Relaxed structures: Cmc21 Cs2S3(010) on Fd-3m Si(110)

2 cells of Cs2S3(010) on 6 of Si(110), with [100] along [1-10]; the film is strained by +2.0% and +0.1% in the plane and −0.4% along its normal. The learned potential PET-MAD placed the film on the substrate, for up to three pairs of terminations. DFT then relaxed up to 6 Å on each side of the interface, with the rest of the substrate held and the rest of the film rigid, and the same atoms of each slab alone.

The interface (32 Cs, 12 H, 48 S and 144 Si atoms), relaxed in r2SCAN+rVV10:
236
Lattice="7.6806 0 0 0 16.293 0 0 0 60.48" pbc="T T F"
H 0.008 2.223 7.536
H 3.848 2.223 7.536
H 1.932 4.58 7.536
H 5.772 4.58 7.536
H 0.008 7.654 7.536
H 3.848 7.654 7.536
H 1.932 10.011 7.536
H 5.772 10.011 7.536
H 0.008 13.085 7.536
H 3.848 13.085 7.536
H 1.932 15.443 7.536
H 5.772 15.443 7.536
Si 1.927 0.02 8.752
Si 5.768 0.02 8.752
Si 0.008 1.355 8.753
Si 3.849 1.355 8.753
Si 1.927 5.451 8.752
Si 5.768 5.451 8.752
Si 0.008 6.786 8.753
Si 3.849 6.786 8.753
Si 1.927 10.882 8.752
Si 5.768 10.882 8.752
Si 0.008 12.217 8.753
Si 3.849 12.217 8.753
Si 0.006 2.723 10.652
Si 3.846 2.723 10.652
Si 1.927 4.077 10.651
Si 5.767 4.077 10.651
Si 0.006 8.154 10.652
Si 3.846 8.154 10.652
Si 1.927 9.508 10.651
Si 5.767 9.508 10.651
Si 0.006 13.585 10.652
Si 3.846 13.585 10.652
Si 1.927 14.939 10.651
Si 5.767 14.939 10.651
Si 1.922 0.004 12.566
Si 5.763 0.004 12.566
Si 0.004 1.359 12.565
Si 3.844 1.359 12.565
Si 1.922 5.435 12.566
Si 5.763 5.435 12.566
Si 0.004 6.79 12.565
Si 3.844 6.79 12.565
Si 1.922 10.866 12.566
Si 5.763 10.866 12.566
Si 0.004 12.221 12.565
Si 3.844 12.221 12.565
Si 0 2.716 14.479
Si 3.84 2.716 14.479
Si 1.92 4.073 14.479
Si 5.76 4.073 14.479
Si 0 8.146 14.479
Si 3.84 8.146 14.479
Si 1.92 9.504 14.479
Si 5.76 9.504 14.479
Si 0 13.578 14.479
Si 3.84 13.578 14.479
Si 1.92 14.935 14.479
Si 5.76 14.935 14.479
Si 1.92 0 16.4
Si 5.76 0 16.4
Si 0 1.358 16.4
Si 3.84 1.358 16.4
Si 1.92 5.431 16.4
Si 5.76 5.431 16.4
Si 0 6.789 16.4
Si 3.84 6.789 16.4
Si 1.92 10.862 16.4
Si 5.76 10.862 16.4
Si 0 12.22 16.4
Si 3.84 12.22 16.4
Si 0 2.716 18.32
Si 3.84 2.716 18.32
Si 1.92 4.073 18.32
Si 5.76 4.073 18.32
Si 0 8.146 18.32
Si 3.84 8.146 18.32
Si 1.92 9.504 18.32
Si 5.76 9.504 18.32
Si 0 13.578 18.32
Si 3.84 13.578 18.32
Si 1.92 14.935 18.32
Si 5.76 14.935 18.32
Si 1.92 0 20.24
Si 5.76 0 20.24
Si 0 1.358 20.24
Si 3.84 1.358 20.24
Si 1.92 5.431 20.24
Si 5.76 5.431 20.24
Si 0 6.789 20.24
Si 3.84 6.789 20.24
Si 1.92 10.862 20.24
Si 5.76 10.862 20.24
Si 0 12.22 20.24
Si 3.84 12.22 20.24
Si 0 2.716 22.16
Si 3.84 2.716 22.16
Si 1.92 4.073 22.16
Si 5.76 4.073 22.16
Si 0 8.146 22.16
Si 3.84 8.146 22.16
Si 1.92 9.504 22.16
Si 5.76 9.504 22.16
Si 0 13.578 22.16
Si 3.84 13.578 22.16
Si 1.92 14.935 22.16
Si 5.76 14.935 22.16
Si 1.92 0 24.08
Si 5.76 0 24.08
Si 0 1.358 24.08
Si 3.84 1.358 24.08
Si 1.92 5.431 24.08
Si 5.76 5.431 24.08
Si 0 6.789 24.08
Si 3.84 6.789 24.08
Si 1.92 10.862 24.08
Si 5.76 10.862 24.08
Si 0 12.22 24.08
Si 3.84 12.22 24.08
Si 3.847 2.738 25.997
Si 7.672 2.737 25.999
Si 1.919 4.079 25.984
Si 5.76 4.102 26.024
Si 3.843 8.111 26.03
Si 7.677 8.113 26.03
Si 1.92 9.473 25.987
Si 5.759 9.485 25.996
Si 0.009 13.56 26.028
Si 3.828 13.564 26.029
Si 5.76 14.908 25.98
Si 1.918 14.954 26.018
Si 5.758 0.042 27.869
Si 1.92 0.089 27.93
Si 3.861 1.413 27.937
Si 7.657 1.408 27.94
Si 1.92 5.419 27.91
Si 1.917 10.871 27.896
Si 5.756 10.863 27.92
Si 5.761 5.366 28.016
Si 3.863 6.774 27.981
Si 7.658 6.775 27.982
Si 3.838 12.227 27.973
Si 7.676 12.221 27.97
Si 5.742 14.536 29.27
Si 1.909 9.092 29.356
Si 5.748 9.082 29.394
Si 1.928 14.575 29.361
Si 1.923 3.742 29.509
Si 4.037 2.815 29.836
Si 7.49 2.814 29.835
Si 3.843 13.427 30.028
Si 7.669 13.455 29.999
Si 0.003 7.967 30.065
Si 3.814 7.962 30.065
Si 5.763 4.398 30.188
S 4.068 1.417 31.601
S 7.457 1.422 31.606
Cs 1.869 5.606 32.448
S 5.76 2.026 32.644
Cs 1.893 12.511 32.968
Cs 5.739 14.588 32.983
Cs 5.731 7.237 33.113
S 7.419 10.065 34.146
S 4.074 10.083 34.15
S 5.754 11.221 34.608
S 1.873 15.485 35.243
S 1.886 7.114 35.394
S 0.199 5.921 35.721
S 3.576 5.925 35.718
S 0.188 14.373 35.766
S 3.584 14.406 35.755
Cs 1.893 2.9 36.265
Cs 1.9 11.194 36.479
Cs 5.738 8.733 36.857
Cs 5.745 0.571 36.996
Cs 5.727 4.78 38.269
Cs 5.727 12.927 38.269
Cs 1.888 7.014 38.654
Cs 1.888 15.161 38.654
S 3.561 1.986 39.348
S 3.561 10.132 39.348
S 0.225 2.008 39.354
S 0.225 10.155 39.354
S 1.9 3.174 39.788
S 1.9 11.32 39.788
S 5.736 7.247 40.734
S 5.736 15.393 40.734
S 4.063 6.079 41.172
S 7.403 6.067 41.171
S 4.063 14.225 41.172
S 7.403 14.214 41.171
Cs 5.731 2.942 41.866
Cs 5.731 11.089 41.866
Cs 1.889 0.707 42.255
Cs 1.889 8.854 42.255
Cs 1.886 4.78 43.725
Cs 1.886 12.927 43.725
Cs 5.728 7.014 44.109
Cs 5.728 15.161 44.109
S 4.065 2.008 44.809
S 7.401 1.986 44.804
S 7.401 10.132 44.804
S 4.065 10.155 44.809
S 5.741 3.174 45.243
S 5.741 11.32 45.243
S 1.895 7.247 46.19
S 1.895 15.393 46.19
S 0.222 6.079 46.627
S 3.562 6.067 46.627
S 0.222 14.225 46.627
S 3.562 14.214 46.627
Cs 1.891 2.942 47.321
Cs 1.891 11.089 47.321
Cs 5.729 0.707 47.711
Cs 5.729 8.854 47.711
Cs 5.731 4.826 49.179
Cs 5.731 12.973 49.179
Cs 1.899 6.991 49.529
Cs 1.899 15.137 49.529
S 0.192 2.024 50.299
S 3.579 2.029 50.301
S 0.192 10.171 50.299
S 3.579 10.175 50.301
S 1.881 3.175 50.747
S 1.881 11.322 50.747
S 5.741 7.26 51.642
S 5.741 15.406 51.642
S 4.06 6.105 52.084
S 7.412 6.089 52.071
S 7.412 14.235 52.071
S 4.06 14.252 52.084
Cs 5.728 3.176 52.807
Cs 5.728 11.323 52.807
Cs 1.886 0.48 52.985
Cs 1.886 8.627 52.985

The strained slab of Cmc21 Cs2S3(010) alone (32 Cs and 48 S atoms), relaxed in r2SCAN+rVV10:
80
Lattice="7.6806 0 0 0 16.293 0 0 0 33.6" pbc="T T F"
Cs 1.88 4.589 6.847
Cs 1.865 12.739 6.847
Cs 5.719 7.266 7.011
Cs 5.727 15.407 7.011
S 4.051 2.044 7.699
S 7.403 2.039 7.71
S 4.053 10.202 7.691
S 7.404 10.183 7.719
S 5.727 3.209 8.142
S 5.731 11.359 8.144
S 1.878 7.278 9.062
S 1.876 15.425 9.063
S 0.189 6.118 9.503
S 3.571 6.124 9.502
S 0.189 14.265 9.509
S 3.57 14.271 9.498
Cs 1.891 2.938 10.259
Cs 1.899 11.086 10.259
Cs 5.727 0.774 10.606
Cs 5.728 8.92 10.606
Cs 5.721 4.802 12.082
Cs 5.721 12.949 12.082
Cs 1.882 7.037 12.466
Cs 1.882 15.183 12.466
S 0.219 2.03 13.166
S 3.556 2.008 13.161
S 0.219 10.177 13.166
S 3.556 10.154 13.161
S 1.895 3.196 13.6
S 1.895 11.342 13.6
S 5.73 7.269 14.546
S 5.73 15.415 14.546
S 4.057 6.101 14.984
S 7.397 6.089 14.984
S 4.057 14.247 14.984
S 7.397 14.236 14.984
Cs 5.726 2.965 15.678
Cs 5.726 11.111 15.678
Cs 1.883 0.729 16.068
Cs 1.883 8.876 16.068
Cs 1.881 4.802 17.538
Cs 1.881 12.949 17.538
Cs 5.723 7.037 17.922
Cs 5.723 15.183 17.922
S 4.06 2.03 18.622
S 7.396 2.008 18.617
S 4.06 10.177 18.622
S 7.396 10.154 18.617
S 5.735 3.196 19.056
S 5.735 11.342 19.056
S 1.89 7.269 20.002
S 1.89 15.415 20.002
S 0.217 6.101 20.44
S 3.557 6.089 20.44
S 0.217 14.247 20.44
S 3.557 14.236 20.44
Cs 1.885 2.965 21.134
Cs 1.885 11.111 21.134
Cs 5.724 0.729 21.524
Cs 5.724 8.876 21.524
Cs 5.725 4.848 22.992
Cs 5.725 12.995 22.992
Cs 1.894 7.013 23.342
Cs 1.894 15.16 23.342
S 0.186 2.046 24.112
S 3.574 2.051 24.114
S 0.186 10.193 24.112
S 3.574 10.197 24.114
S 1.876 3.197 24.56
S 1.876 11.344 24.56
S 5.736 7.282 25.455
S 5.736 15.428 25.455
S 4.055 6.128 25.897
S 7.407 6.111 25.883
S 4.055 14.274 25.897
S 7.407 14.257 25.883
Cs 5.723 3.199 26.619
Cs 5.723 11.345 26.619
Cs 1.881 0.502 26.798
Cs 1.881 8.649 26.798
